Relaxed structures from a DFT study of the 180° domain wall on (11-20) in wurtzite Al0.750Sc0.250N

They can include metastable forms and reference structures, such as a clean host or a free molecule. Learned potentials proposed many of the starting structures, and made any amorphous part.

The alloy with the wall at one place (90 Al, 120 N and 30 Sc atoms), relaxed in r2SCAN+rVV10:
240
Lattice="10.0328 0 0.0017 0 11.1432 -0.0143 0.0038 2.7538 24.2003" pbc="T T T"
N 7.803 3.009 0.838
Al 9.78 3.081 0.845
Al 7.287 4.849 0.81
N 0.307 4.873 0.818
N 8.02 8.587 0.848
Al 9.901 8.594 0.804
N 2.767 8.681 0.842
N 5.458 10.291 0.839
N 0.215 10.506 0.826
Al 2.186 10.486 0.827
Sc 7.576 10.522 0.8
N 2.7 3.088 0.864
Al 2.216 4.896 0.873
N 5.378 5.091 0.892
Al 4.704 8.609 0.889
Sc 4.819 3.146 0.958
N 7.965 5.755 2.287
N 0.394 7.607 2.312
N 2.712 0.31 2.354
Al 2.193 2.14 2.409
N 0.297 2.171 2.42
N 2.777 5.83 2.447
Al 9.825 5.807 2.368
Al 4.689 5.866 2.43
Al 2.286 7.698 2.392
Sc 7.256 7.678 2.437
Sc 4.821 11.353 2.442
Al 9.805 0.346 2.482
Al 7.334 2.108 2.505
N 5.152 7.701 2.477
N 7.904 0.322 2.604
N 5.462 2.12 2.604
N 5.321 4.821 3.869
N 2.766 8.74 3.947
N 2.808 3.042 3.993
Al 2.197 4.855 4.011
Sc 7.408 4.87 4.032
Al 4.718 8.666 4.046
Sc 9.903 8.655 4.047
Al 2.252 10.592 3.986
N 7.944 2.914 4.092
Al 4.747 3.035 4.058
Al 9.813 3.024 4.058
N 0.244 4.909 4.052
N 7.847 8.693 4.141
Al 7.301 10.509 4.136
N 0.372 10.673 4.062
N 5.4 10.418 4.198
N 2.911 11.527 5.489
N 0.373 2.15 5.646
Al 2.276 2.161 5.612
N 5.357 2.167 5.641
N 2.759 5.615 5.625
Sc 4.841 5.724 5.623
N 5.326 7.722 5.555
Al 4.798 11.494 5.622
Al 9.765 11.486 5.648
Al 7.277 2.118 5.66
Al 9.771 5.814 5.729
Sc 2.341 7.635 5.697
Al 7.268 7.748 5.652
N 7.867 11.473 5.666
N 7.84 5.918 5.821
N 0.278 7.619 5.797
N 7.892 2.996 7.246
Al 9.796 3.001 7.237
Al 2.207 4.828 7.243
Al 9.719 8.665 7.245
N 7.767 8.776 7.152
N 0.223 10.483 7.218
Sc 2.312 10.562 7.25
Al 7.283 10.614 7.225
N 5.358 10.741 7.244
N 2.851 3.003 7.274
Al 4.774 2.975 7.265
N 5.468 4.703 7.274
N 0.292 4.843 7.289
Al 7.338 4.813 7.311
Sc 4.934 8.72 7.323
N 2.859 8.616 7.41
N 0.388 2.028 8.739
N 2.75 5.89 8.723
Al 7.26 2.131 8.843
Al 9.767 11.397 8.821
N 7.866 11.467 8.812
Al 2.28 2.076 8.871
N 5.344 2.14 8.878
N 7.847 5.635 8.937
Sc 4.848 5.79 8.88
Al 9.774 5.787 8.88
N 0.191 7.703 8.862
Al 2.173 7.694 8.88
Sc 7.482 7.693 8.883
Al 4.789 11.468 8.876
N 5.436 7.71 9.03
N 2.904 11.455 9.011
N 5.401 10.376 10.285
Al 7.295 10.532 10.349
N 7.777 3.018 10.442
N 0.362 10.514 10.426
N 2.806 2.883 10.516
Al 4.738 3.002 10.471
Sc 9.849 2.994 10.505
Al 7.239 4.803 10.544
Sc 2.338 4.911 10.507
N 0.301 4.999 10.489
N 2.775 8.615 10.479
Al 4.712 8.619 10.481
Al 9.839 8.682 10.5
N 7.987 8.819 10.506
Al 2.262 10.486 10.508
N 5.272 4.829 10.664
N 7.806 11.514 11.866
N 5.357 2.129 11.962
Al 7.258 2.138 12.01
Sc 7.321 7.635 12.036
N 0.3 7.673 12.042
Sc 4.912 11.327 12.036
Al 9.767 11.379 12.013
Al 2.302 1.994 12.133
N 7.889 5.659 12.086
Al 9.809 5.845 12.079
Al 4.702 5.914 12.125
Al 2.263 7.705 12.081
N 5.188 7.726 12.082
N 2.811 11.32 12.126
N 0.39 1.985 12.243
N 2.785 5.935 12.208
N 9.83 10.344 13.59
N 7.421 3.008 13.695
Al 8 4.769 13.747
N 9.951 4.87 13.735
Al 0.416 8.589 13.701
N 2.373 8.613 13.749
Sc 7.733 10.483 13.665
Al 0.482 3.079 13.788
N 2.47 3.064 13.767
Sc 5.288 3.092 13.755
Al 2.901 4.945 13.811
N 4.799 5.063 13.758
Al 5.341 8.547 13.801
N 7.218 8.553 13.801
Al 2.958 10.406 13.781
N 4.914 10.364 13.893
N 9.911 7.579 15.195
Al 7.935 2.207 15.331
N 7.318 5.546 15.345
Al 0.444 5.783 15.322
Al 5.421 5.761 15.33
Al 2.94 7.664 15.315
Sc 0.354 11.443 15.263
N 2.446 11.404 15.29
N 7.317 11.587 15.331
Al 2.936 2.091 15.374
N 9.838 2.295 15.357
N 2.335 5.833 15.387
Sc 7.849 7.53 15.38
N 4.885 7.615 15.386
Al 5.419 11.402 15.385
N 4.807 2.01 15.462
N 4.784 4.743 16.775
N 2.42 8.709 16.81
N 2.307 3.011 16.918
Al 5.437 2.977 16.934
Al 2.895 4.807 16.91
N 9.886 4.899 16.948
Sc 0.355 8.613 16.929
Al 2.99 10.511 16.882
N 7.356 3.021 16.981
Al 0.411 3.067 16.966
Al 7.984 4.814 16.966
Al 5.413 8.576 16.966
N 4.97 10.455 16.97
Sc 7.762 10.501 17.017
N 9.814 10.566 17.036
N 7.349 8.473 17.142
N 2.31 11.493 18.358
Al 2.918 2.134 18.506
N 4.835 2.119 18.512
N 2.324 5.582 18.548
Sc 5.415 5.724 18.473
N 4.822 7.667 18.475
Al 0.421 11.479 18.524
Al 7.939 2.145 18.576
N 9.852 2.151 18.565
Al 0.414 5.706 18.592
N 7.524 5.766 18.578
Sc 2.774 7.607 18.559
Al 5.417 11.459 18.558
Al 8.044 7.598 18.656
N 9.982 7.56 18.696
N 7.323 11.51 18.73
N 4.782 10.52 20.018
N 2.304 2.956 20.147
Al 5.427 3.003 20.09
N 7.36 3.068 20.126
N 4.757 4.744 20.128
Sc 2.731 10.496 20.142
Al 0.423 3.005 20.163
Al 2.877 4.777 20.175
N 9.922 4.83 20.21
Al 8.014 4.851 20.169
Sc 5.455 8.625 20.153
N 7.597 8.623 20.216
Al 8.057 10.511 20.163
N 10.023 10.496 20.168
N 2.272 8.505 20.336
Al 0.387 8.559 20.263
N 4.732 13.293 21.591
N 7.492 5.8 21.725
N 7.459 11.475 21.663
Al 7.984 13.286 21.683
Al 0.447 5.785 21.79
N 2.365 5.768 21.79
Sc 5.382 5.803 21.778
Al 8.033 7.601 21.785
N 9.923 7.622 21.846
Al 0.451 11.415 21.825
Sc 5.363 11.392 21.753
N 9.902 13.244 21.766
Al 2.868 13.269 21.765
Al 2.888 7.639 21.876
N 4.757 7.754 21.887
N 2.357 11.463 21.944
N 7.432 3.114 23.183
Al 0.398 3.049 23.338
Sc 5.333 2.99 23.331
Al 7.995 4.875 23.304
N 7.337 8.376 23.319
Sc 7.924 10.338 23.31
N 10.026 10.395 23.342
N 2.346 3.033 23.377
Al 2.844 4.868 23.409
N 4.738 4.882 23.426
N 9.921 4.867 23.375
Al 0.462 8.569 23.382
N 2.365 8.579 23.439
Al 5.413 8.591 23.416
Al 2.888 10.403 23.422
N 4.849 10.363 23.494

The alloy with the wall at one place (90 Al, 120 N and 30 Sc atoms), relaxed in r2SCAN+rVV10:
240
Lattice="10.0328 0 -0.0045 0 11.1432 -0.0072 -0.0111 2.7692 24.2025" pbc="T T T"
N 0.353 10.353 0.703
N 2.788 3.102 0.805
Sc 4.92 3.132 0.841
N 7.708 3.053 0.84
N 0.273 4.883 0.794
Al 7.291 4.894 0.845
N 2.84 8.646 0.827
Al 9.858 8.564 0.783
Al 2.279 10.432 0.808
Sc 7.419 10.53 0.822
Al 9.714 3.103 0.877
Al 2.204 4.901 0.88
N 5.383 5.122 0.858
Al 4.749 8.633 0.888
N 7.959 8.6 0.922
N 5.295 10.408 0.974
N 0.383 7.571 2.282
N 2.71 0.33 2.368
Sc 9.988 0.369 2.404
Al 2.262 2.226 2.398
N 7.948 5.648 2.431
Al 4.702 5.847 2.406
Al 9.816 5.77 2.402
Al 2.275 7.661 2.353
Al 4.681 11.396 2.434
N 7.949 0.448 2.465
N 5.363 1.999 2.541
Al 7.264 2.161 2.492
N 0.378 2.383 2.461
N 2.797 5.807 2.465
Sc 7.274 7.597 2.508
N 5.174 7.685 2.452
N 5.412 4.777 3.805
N 2.717 8.692 3.932
Al 4.758 3.011 4
N 2.846 3.062 4.011
Al 7.307 4.832 3.995
Al 2.22 4.863 4.043
Al 4.662 8.669 3.981
N 5.162 10.49 4.017
Al 2.292 10.568 4.026
N 7.882 3.048 4.068
Al 9.785 3.111 4.077
N 0.312 4.945 4.081
Sc 9.949 8.6 4.066
Sc 7.28 10.53 4.077
N 7.9 8.582 4.185
N 0.397 10.6 4.197
Sc 4.884 5.732 5.545
N 5.348 7.735 5.478
N 2.866 11.536 5.54
Al 2.259 2.18 5.615
N 5.348 2.172 5.593
N 7.777 5.808 5.63
Al 4.747 11.504 5.566
N 0.354 2.181 5.661
Al 7.27 2.187 5.653
N 2.805 5.622 5.664
Al 9.734 5.796 5.689
Sc 2.317 7.612 5.711
Al 7.283 7.673 5.671
Al 9.774 11.501 5.701
N 7.895 11.555 5.742
N 0.244 7.594 5.851
N 5.401 10.631 7.085
Al 4.757 3.037 7.184
N 7.897 3.092 7.188
Al 9.779 3.061 7.237
N 5.433 4.783 7.245
Al 7.307 4.876 7.25
Al 7.309 10.573 7.22
N 2.826 3.022 7.27
Al 2.201 4.841 7.277
N 0.286 4.881 7.279
N 7.726 8.637 7.303
Al 9.684 8.614 7.32
Sc 4.952 8.661 7.267
N 0.165 10.473 7.282
Sc 2.247 10.515 7.257
N 2.879 8.569 7.422
N 5.444 2.208 8.694
Al 7.317 2.2 8.746
N 0.294 2.131 8.832
N 7.847 5.843 8.813
Al 9.731 11.449 8.847
N 7.824 11.518 8.767
Al 2.192 2.155 8.88
N 2.685 5.809 8.881
Sc 4.789 5.845 8.883
Al 9.771 5.839 8.855
N 0.284 7.682 8.879
Al 2.178 7.66 8.913
Al 7.3 7.655 8.929
Sc 4.824 11.444 8.881
N 2.737 11.501 8.998
N 5.432 7.776 9.06
N 7.884 3.14 10.274
Sc 4.807 3.052 10.423
Al 9.817 3.09 10.395
Al 7.372 4.926 10.426
N 0.195 10.477 10.435
N 2.681 3.083 10.464
N 0.255 4.922 10.459
Al 2.17 4.895 10.464
N 5.469 4.925 10.522
N 7.964 8.418 10.47
N 2.684 8.633 10.461
Al 9.846 8.59 10.468
Al 4.647 8.666 10.503
Sc 7.388 10.38 10.45
Al 2.183 10.461 10.459
N 5.278 10.383 10.573
N 4.739 1.933 12.128
Al 2.807 2.061 12.099
N 9.971 2.137 12.094
Sc 7.858 2.197 12.117
Al 0.373 5.84 12.147
N 2.325 5.848 12.127
N 7.569 5.767 12.141
Al 8.045 7.575 12.122
Al 2.799 7.699 12.147
N 4.675 7.84 12.146
Al 0.383 11.418 12.106
N 2.304 11.373 12.115
N 7.245 11.459 12.146
Sc 5.432 5.96 12.238
N 9.969 7.666 12.157
Al 5.354 11.345 12.163
N 7.219 8.447 13.558
N 9.848 10.385 13.569
Al 0.431 3.096 13.703
N 2.361 3.063 13.674
Al 2.847 4.922 13.717
N 9.901 4.92 13.731
Al 0.451 8.609 13.713
Al 5.335 8.614 13.676
N 2.341 8.651 13.748
Sc 7.788 10.417 13.731
Al 2.918 10.491 13.689
Sc 5.287 3.02 13.784
N 4.704 4.949 13.85
Al 7.988 4.882 13.774
N 4.882 10.475 13.787
N 7.352 3.127 13.865
N 4.828 7.6 15.198
N 2.317 11.505 15.168
Al 2.874 2.159 15.298
N 9.792 2.31 15.301
Al 0.421 5.838 15.329
N 2.307 5.827 15.307
Al 2.893 7.624 15.278
Sc 7.863 7.648 15.343
N 9.941 7.688 15.31
Sc 0.265 11.452 15.289
Al 7.902 2.211 15.407
N 7.287 5.687 15.352
Al 5.377 5.786 15.361
Al 5.415 11.436 15.389
N 4.778 2.063 15.521
N 7.394 11.495 15.487
N 2.233 3.17 16.752
Al 0.36 3.146 16.879
Al 2.888 4.933 16.894
N 4.803 4.911 16.94
N 9.819 4.966 16.91
N 2.331 8.397 16.918
Sc 2.733 10.44 16.908
N 4.783 10.515 16.867
Al 5.423 3.111 16.965
N 7.348 3.1 16.987
Al 7.91 4.901 16.953
Al 0.409 8.518 16.97
Sc 5.318 8.565 16.951
Al 7.982 10.502 17.019
N 7.416 8.692 17.102
N 9.951 10.382 17.066
N 9.926 2.136 18.497
Sc 2.769 2.243 18.532
Al 7.963 2.184 18.527
N 4.832 2.356 18.549
Al 0.388 5.782 18.527
Al 5.388 5.753 18.548
N 7.31 5.825 18.522
Al 2.838 7.567 18.542
N 7.435 11.53 18.471
N 2.295 5.731 18.568
N 4.706 7.477 18.563
Al 7.967 7.632 18.592
N 9.885 7.628 18.573
Al 0.415 11.409 18.609
Sc 5.336 11.516 18.557
N 2.318 11.396 18.68
N 9.761 4.817 19.999
Al 0.351 3.048 20.145
Al 5.424 3.091 20.145
N 7.346 3.069 20.11
Al 7.886 4.884 20.091
Al 0.42 8.636 20.134
N 2.334 8.636 20.051
Sc 7.911 10.475 20.147
Al 2.91 4.881 20.198
N 4.854 4.914 20.185
N 7.424 8.448 20.194
Sc 5.338 8.515 20.201
Al 2.865 10.467 20.21
N 9.98 10.492 20.187
N 2.222 3.127 20.299
N 4.773 10.48 20.262
N 4.721 13.192 21.559
N 7.229 11.588 21.719
Al 2.851 13.239 21.73
Al 7.904 13.332 21.709
N 9.841 13.257 21.738
Sc 0.239 5.745 21.791
N 2.289 5.682 21.788
Al 5.471 5.812 21.767
N 7.451 5.79 21.756
Al 7.979 7.634 21.786
N 9.922 7.8 21.777
Al 0.427 11.409 21.791
N 2.329 11.395 21.819
Al 5.354 11.442 21.751
N 4.861 7.588 21.948
Sc 2.793 7.663 21.853
N 7.282 3.104 23.206
N 4.789 4.942 23.246
Al 0.422 2.99 23.336
Sc 5.173 2.981 23.323
N 7.362 8.448 23.344
Sc 7.783 10.451 23.337
N 9.891 10.469 23.309
N 2.426 3.014 23.375
Al 7.872 4.838 23.376
Al 2.883 4.873 23.362
Al 5.433 8.636 23.382
Al 0.383 8.685 23.396
Al 2.918 10.481 23.386
N 4.916 10.49 23.373
N 2.301 8.733 23.538
N 9.791 4.738 23.551

The alloy with the wall at one place (90 Al, 120 N and 30 Sc atoms), relaxed in r2SCAN+rVV10:
240
Lattice="10.0328 0 0 0 11.1432 0 -0.0219 2.7535 24.2043" pbc="T T T"
N 0.354 10.354 0.704
N 2.791 3.102 0.804
Sc 4.923 3.133 0.837
N 7.712 3.054 0.84
N 0.276 4.884 0.795
Al 7.295 4.895 0.845
N 2.842 8.646 0.828
Al 9.86 8.565 0.788
Al 2.28 10.432 0.81
Sc 7.423 10.531 0.822
Al 9.718 3.104 0.882
Al 2.207 4.901 0.879
N 5.386 5.123 0.855
Al 4.751 8.633 0.887
N 7.961 8.601 0.922
N 5.298 10.408 0.97
N 0.383 7.573 2.285
N 2.709 0.33 2.372
Sc 9.992 0.37 2.412
Al 2.263 2.226 2.397
N 7.95 5.65 2.431
Al 4.705 5.849 2.401
Al 9.819 5.772 2.405
Al 2.276 7.662 2.354
N 5.177 7.685 2.45
Al 4.681 11.396 2.436
N 7.953 0.45 2.464
N 5.366 1.999 2.533
Al 7.268 2.163 2.492
N 0.38 2.385 2.463
N 2.799 5.808 2.463
Sc 7.277 7.6 2.51
N 5.415 4.776 3.797
N 2.717 8.69 3.935
Al 4.762 3.011 3.992
N 2.848 3.063 4.009
Al 7.309 4.835 3.994
Al 2.224 4.865 4.043
Al 4.662 8.67 3.978
N 5.158 10.491 4.01
Al 2.295 10.566 4.035
N 7.885 3.052 4.071
Al 9.788 3.115 4.084
N 0.314 4.95 4.081
Sc 9.949 8.602 4.076
Sc 7.278 10.536 4.075
N 7.9 8.588 4.189
N 0.401 10.6 4.201
Sc 4.889 5.734 5.533
N 5.348 7.736 5.474
Al 2.257 2.177 5.61
N 5.354 2.168 5.578
N 7.777 5.812 5.63
N 2.863 11.531 5.555
Al 4.744 11.503 5.558
N 0.356 2.187 5.665
Al 7.276 2.189 5.655
N 2.808 5.627 5.664
Al 9.731 5.802 5.69
Sc 2.31 7.617 5.717
Al 7.284 7.678 5.674
Al 9.785 11.506 5.708
N 7.907 11.559 5.736
N 0.242 7.6 5.863
N 5.421 10.615 7.052
Al 4.742 3.042 7.154
N 7.91 3.098 7.2
N 5.448 4.769 7.22
Al 7.319 10.565 7.201
N 2.824 3.03 7.257
Al 9.793 3.06 7.261
Al 2.186 4.842 7.272
N 0.285 4.881 7.268
Al 7.317 4.88 7.258
N 7.739 8.642 7.308
Al 9.686 8.629 7.343
Sc 4.923 8.662 7.256
N 0.164 10.493 7.301
Sc 2.256 10.529 7.305
N 2.853 8.577 7.436
N 5.391 2.213 8.646
Al 7.283 2.221 8.727
N 0.325 2.126 8.838
Sc 4.75 5.835 8.826
N 7.869 5.835 8.818
Al 9.831 5.859 8.837
N 7.761 11.54 8.751
Al 9.723 11.483 8.848
Al 2.271 2.119 8.854
N 2.616 5.821 8.866
Al 7.3 7.622 8.895
N 0.233 7.709 8.904
Al 2.171 7.662 8.916
Sc 4.955 11.433 8.859
N 5.403 7.724 8.98
N 2.849 11.495 9.013
N 7.399 3.159 10.36
Al 0.451 3.078 10.508
N 2.387 3.071 10.513
Sc 5.261 3.056 10.478
Al 8.006 4.902 10.491
N 9.941 4.898 10.512
Sc 7.765 10.425 10.496
N 9.883 10.502 10.476
Al 2.779 4.926 10.563
N 4.669 4.949 10.612
N 7.387 8.419 10.583
N 2.289 8.639 10.554
Al 5.452 8.575 10.625
Al 0.364 8.67 10.555
Al 2.96 10.416 10.569
N 4.916 10.346 10.652
Al 0.464 11.37 12.047
N 4.718 1.936 12.111
N 0.017 2.113 12.105
Al 2.835 2.067 12.095
Sc 7.952 2.184 12.082
N 7.52 5.747 12.123
Al 0.392 5.843 12.116
N 2.298 5.871 12.144
Al 8.004 7.585 12.114
Al 2.851 7.722 12.118
N 9.896 7.676 12.123
N 4.713 7.824 12.137
N 2.364 11.349 12.105
N 7.195 11.466 12.12
Sc 5.41 5.902 12.197
Al 5.336 11.342 12.174
N 9.867 10.386 13.55
N 7.227 8.454 13.594
Al 0.457 3.097 13.717
N 2.384 3.067 13.684
Al 2.853 4.928 13.732
N 9.903 4.922 13.72
Al 0.445 8.598 13.698
N 2.349 8.636 13.74
Al 5.341 8.599 13.704
Sc 7.793 10.424 13.716
Al 2.929 10.48 13.711
Sc 5.295 3.008 13.774
N 7.373 3.1 13.83
Al 7.985 4.87 13.762
N 4.891 10.466 13.809
N 4.716 4.948 13.855
N 4.824 7.592 15.212
N 2.323 11.505 15.172
Al 2.888 2.158 15.302
N 9.803 2.308 15.306
N 7.294 5.675 15.345
Al 0.422 5.832 15.321
N 2.308 5.823 15.315
Al 2.891 7.619 15.28
N 9.952 7.685 15.308
Sc 0.271 11.447 15.274
Al 7.912 2.207 15.395
Al 5.386 5.783 15.361
Sc 7.875 7.639 15.353
Al 5.429 11.429 15.396
N 4.794 2.059 15.517
N 7.41 11.488 15.481
N 2.242 3.165 16.756
Al 0.368 3.142 16.881
Al 2.895 4.929 16.898
N 4.811 4.908 16.941
Al 7.918 4.895 16.948
N 9.825 4.962 16.912
N 2.335 8.397 16.92
Sc 2.738 10.439 16.913
N 4.789 10.515 16.875
Al 5.431 3.108 16.963
N 7.356 3.094 16.977
Al 0.416 8.516 16.967
Sc 5.324 8.565 16.956
Al 7.993 10.498 17.016
N 7.423 8.69 17.107
N 9.96 10.381 17.064
N 9.931 2.135 18.501
Sc 2.777 2.241 18.536
Al 7.97 2.182 18.522
N 4.839 2.354 18.547
Al 0.394 5.78 18.524
Al 5.394 5.75 18.547
N 7.316 5.821 18.518
Al 2.844 7.566 18.543
N 7.444 11.527 18.468
N 2.301 5.729 18.57
N 4.711 7.475 18.566
Al 7.973 7.629 18.593
N 9.891 7.626 18.576
Al 0.419 11.408 18.606
Sc 5.345 11.515 18.561
N 2.322 11.395 18.683
N 9.766 4.816 20.002
Al 0.356 3.046 20.144
Al 5.43 3.09 20.143
N 7.352 3.067 20.106
Al 7.891 4.883 20.088
Al 0.425 8.634 20.133
N 2.339 8.634 20.051
Sc 7.917 10.473 20.146
Al 2.915 4.88 20.198
N 4.86 4.912 20.185
N 7.429 8.446 20.194
Sc 5.343 8.513 20.202
Al 2.869 10.466 20.211
N 9.985 10.491 20.19
N 2.227 3.127 20.3
N 4.778 10.478 20.264
N 4.725 13.191 21.557
N 7.233 11.587 21.717
Al 2.855 13.238 21.73
Al 7.909 13.331 21.707
N 9.845 13.257 21.742
Sc 0.243 5.744 21.79
N 2.293 5.681 21.788
Al 5.476 5.811 21.766
N 7.456 5.789 21.754
Al 7.984 7.633 21.786
N 9.927 7.799 21.781
Al 0.431 11.408 21.791
N 2.333 11.395 21.82
Al 5.358 11.441 21.751
N 4.865 7.587 21.948
Sc 2.796 7.662 21.853
N 7.287 3.104 23.204
N 4.792 4.941 23.244
Al 0.425 2.99 23.336
Sc 5.177 2.981 23.321
N 7.367 8.449 23.343
Sc 7.786 10.452 23.337
N 9.895 10.469 23.314
N 2.429 3.013 23.375
Al 7.877 4.838 23.375
Al 2.886 4.872 23.362
Al 5.437 8.636 23.38
Al 0.386 8.686 23.395
Al 2.92 10.481 23.387
N 4.919 10.49 23.373
N 2.304 8.733 23.538
N 9.795 4.739 23.556

The alloy with the wall at one place (90 Al, 120 N and 30 Sc atoms), relaxed in r2SCAN+rVV10:
240
Lattice="10.0328 0 0 0 11.1432 0 -0.0219 2.7535 24.2043" pbc="T T T"
N 0.361 10.353 0.708
N 2.796 3.103 0.81
Sc 4.928 3.133 0.845
N 7.716 3.054 0.845
N 0.282 4.883 0.8
Al 7.299 4.894 0.849
N 2.848 8.647 0.834
Al 9.866 8.565 0.793
Al 2.287 10.432 0.814
Sc 7.428 10.53 0.825
Al 9.723 3.104 0.886
Al 2.213 4.902 0.885
N 5.391 5.122 0.861
Al 4.757 8.633 0.892
N 7.967 8.601 0.927
N 5.303 10.408 0.978
N 0.391 7.571 2.288
N 2.718 0.331 2.374
Sc 9.997 0.37 2.413
Al 2.27 2.227 2.404
N 7.957 5.649 2.434
Al 4.71 5.848 2.408
Al 9.825 5.77 2.41
Al 2.283 7.661 2.359
Al 4.689 11.396 2.444
N 7.958 0.449 2.467
N 5.372 1.999 2.544
Al 7.273 2.162 2.494
N 0.387 2.384 2.465
N 2.806 5.807 2.47
Sc 7.284 7.598 2.513
N 5.183 7.685 2.455
N 5.421 4.777 3.805
N 2.725 8.691 3.94
Al 4.767 3.012 4.003
N 2.855 3.063 4.016
Al 7.316 4.833 3.996
Al 2.229 4.864 4.049
Al 4.671 8.67 3.984
N 5.17 10.49 4.019
Al 2.302 10.568 4.032
N 7.891 3.049 4.07
Al 9.794 3.111 4.085
N 0.321 4.945 4.085
Sc 9.96 8.6 4.077
Sc 7.288 10.531 4.077
N 7.911 8.583 4.189
N 0.407 10.6 4.2
Sc 4.89 5.736 5.54
N 5.36 7.737 5.48
N 2.874 11.535 5.548
Al 2.268 2.18 5.62
N 5.356 2.172 5.595
N 7.789 5.81 5.628
Al 4.756 11.504 5.566
N 0.364 2.182 5.664
Al 7.278 2.187 5.652
N 2.811 5.624 5.672
Al 9.744 5.796 5.697
Sc 2.326 7.614 5.723
Al 7.296 7.674 5.674
Al 9.786 11.502 5.708
N 7.907 11.557 5.738
N 0.256 7.593 5.86
N 5.419 10.632 7.08
Al 4.766 3.04 7.186
N 7.903 3.093 7.184
Al 9.783 3.058 7.245
N 5.444 4.784 7.231
Al 7.319 4.878 7.245
Al 7.327 10.573 7.214
N 2.834 3.025 7.278
Al 2.205 4.843 7.288
N 0.292 4.879 7.285
N 7.746 8.641 7.303
Al 9.704 8.615 7.336
Sc 4.959 8.663 7.266
N 0.176 10.474 7.284
Sc 2.255 10.516 7.269
N 2.885 8.57 7.439
N 5.447 2.222 8.703
Al 7.328 2.206 8.747
N 0.297 2.125 8.831
N 7.856 5.847 8.807
N 7.835 11.514 8.762
Al 2.188 2.151 8.876
N 2.684 5.802 8.898
Sc 4.799 5.83 8.868
Al 9.781 5.845 8.858
N 0.294 7.692 8.901
Al 2.199 7.664 8.935
Al 7.317 7.655 8.915
Al 9.749 11.436 8.86
Sc 4.834 11.454 8.861
N 5.447 7.77 9.043
N 2.752 11.504 9.008
N 7.933 3.159 10.258
Sc 4.749 3.02 10.445
Al 9.813 3.087 10.405
Al 7.356 4.93 10.42
N 0.285 10.449 10.441
Sc 7.327 10.381 10.426
N 2.631 3.074 10.49
N 0.245 4.941 10.488
Al 2.141 4.92 10.513
N 5.492 4.878 10.5
N 7.954 8.41 10.498
N 2.774 8.613 10.51
Al 4.692 8.645 10.524
Al 9.813 8.566 10.519
Al 2.22 10.472 10.511
N 5.264 10.411 10.59
N 5.381 1.945 12.036
Sc 7.494 2.188 12.026
Al 7.238 7.62 12.025
N 5.314 7.826 12.047
N 7.952 11.409 11.988
Al 9.821 11.376 12.023
N 0.207 2.123 12.064
Al 2.172 2.083 12.052
N 2.715 5.827 12.078
N 7.784 5.8 12.093
Sc 4.842 5.874 12.132
Al 9.747 5.869 12.075
N 0.328 7.651 12.088
Al 2.242 7.655 12.073
N 2.774 11.409 12.083
Al 4.737 11.371 12.083
N 9.898 10.366 13.613
Al 0.374 3.125 13.74
N 2.342 3.055 13.691
N 9.863 4.933 13.738
N 7.293 8.507 13.661
Al 0.443 8.607 13.735
N 2.385 8.634 13.734
Al 5.377 8.63 13.716
Al 2.904 10.464 13.736
Sc 7.773 10.452 13.725
Sc 5.274 2.994 13.797
Al 2.827 4.891 13.755
Al 7.923 4.876 13.797
N 4.913 10.485 13.782
N 7.36 3.113 13.872
N 4.709 4.91 13.903
N 4.82 7.594 15.188
N 2.321 11.496 15.185
Al 2.867 2.151 15.309
N 9.787 2.314 15.321
Al 0.415 5.834 15.324
N 2.298 5.82 15.311
Al 2.899 7.615 15.268
N 9.971 7.681 15.323
Sc 0.272 11.452 15.293
Al 7.901 2.215 15.414
N 7.28 5.693 15.368
Al 5.385 5.787 15.365
Sc 7.902 7.648 15.37
Al 5.423 11.431 15.394
N 4.767 2.047 15.537
N 7.396 11.507 15.496
N 2.233 3.169 16.759
Al 0.36 3.148 16.892
Al 2.891 4.932 16.903
N 9.819 4.967 16.919
N 2.343 8.392 16.918
Sc 2.741 10.434 16.924
N 4.792 10.503 16.87
Al 5.42 3.111 16.971
N 7.345 3.102 16.995
N 4.804 4.914 16.951
Al 7.91 4.901 16.962
Al 0.425 8.518 16.979
Sc 5.326 8.555 16.95
Al 7.988 10.502 17.023
N 7.423 8.695 17.119
N 9.959 10.38 17.077
N 9.928 2.136 18.509
Sc 2.775 2.243 18.54
Al 7.965 2.185 18.532
Al 0.392 5.782 18.531
N 7.315 5.827 18.531
Al 2.846 7.566 18.545
N 7.441 11.531 18.476
N 4.836 2.354 18.557
N 2.299 5.73 18.574
Al 5.393 5.753 18.556
N 4.713 7.478 18.568
Al 7.974 7.634 18.602
N 9.893 7.628 18.584
Al 0.419 11.409 18.614
Sc 5.343 11.514 18.558
N 2.324 11.397 18.689
N 9.767 4.817 20.009
N 7.352 3.07 20.117
Al 7.892 4.885 20.097
Al 0.427 8.636 20.14
N 2.342 8.637 20.054
Al 0.356 3.048 20.151
Al 5.43 3.091 20.151
Al 2.915 4.881 20.204
N 4.86 4.914 20.193
N 7.432 8.449 20.203
Sc 5.346 8.516 20.204
Al 2.873 10.468 20.217
Sc 7.917 10.476 20.152
N 9.986 10.493 20.198
N 2.227 3.128 20.306
N 4.781 10.482 20.267
N 4.727 13.192 21.565
N 7.236 11.589 21.725
Al 2.858 13.239 21.736
Al 7.911 13.332 21.714
N 9.848 13.257 21.749
Sc 0.246 5.745 21.796
N 2.296 5.683 21.794
Al 5.478 5.814 21.773
N 7.458 5.791 21.762
Al 7.987 7.635 21.793
N 9.93 7.801 21.787
Al 0.434 11.409 21.797
N 2.337 11.396 21.826
Al 5.361 11.443 21.756
Sc 2.8 7.664 21.857
N 4.868 7.59 21.952
N 7.289 3.105 23.211
Al 0.43 2.99 23.342
Sc 5.18 2.983 23.328
N 4.796 4.943 23.251
N 7.37 8.45 23.35
Sc 7.791 10.452 23.342
N 9.9 10.469 23.32
N 2.433 3.015 23.381
Al 7.88 4.839 23.381
Al 2.891 4.874 23.367
Al 5.441 8.636 23.386
Al 0.392 8.686 23.401
Al 2.925 10.482 23.392
N 4.923 10.491 23.378
N 2.309 8.734 23.544
N 9.799 4.738 23.561
